Relaxed structures from a DFT study of the gas-phase ligand exchange NbI5 + SiH3N(CH3)2 → Nb(N(CH3)2)I4 + SiH3I

They can include metastable forms and fragments. Learned potentials proposed many of the starting structures.

A free molecule (2 C, 6 H, 4 I, 1 N and 1 Nb atoms, singlet), relaxed in ωB97X-D3(BJ):
14
pbc="F F F"
Nb 0.236 -1.515 0.03
C -0.472 1.024 -1.219
H 0.242 1.829 -1.461
H -0.511 0.321 -2.063
H -1.481 1.445 -1.073
N -0.054 0.339 -0.007
C 0.13 1.166 1.174
H 0.965 1.867 1.006
H -0.796 1.725 1.388
H 0.375 0.541 2.045
I 0.561 -2.796 -2.241
I 2.898 -1.18 0.205
I -2.399 -2.017 -0.135
I 0.306 -2.748 2.35

The reactants' complex (2 C, 9 H, 5 I, 1 N, 1 Nb and 1 Si atoms, singlet), relaxed in ωB97X-D3(BJ):
19
pbc="F F F"
Nb 1.56 1.126 0.882
I 3.089 -0.108 -0.91
I 0.858 3.045 -0.813
I 3.593 2.417 1.839
I 1.724 -0.864 2.632
I -0.232 2.211 2.561
C -0.01 -1.737 -0.14
H 0.992 -1.986 -0.516
H -0.086 -2.065 0.901
H -0.761 -2.276 -0.741
N -0.243 -0.267 -0.242
C -0.408 0.032 -1.693
H -1.118 -0.681 -2.143
H -0.791 1.049 -1.833
H 0.558 -0.054 -2.209
Si -1.856 0.019 0.498
H -1.835 -0.419 1.906
H -2.781 -0.864 -0.267
H -2.252 1.422 0.286
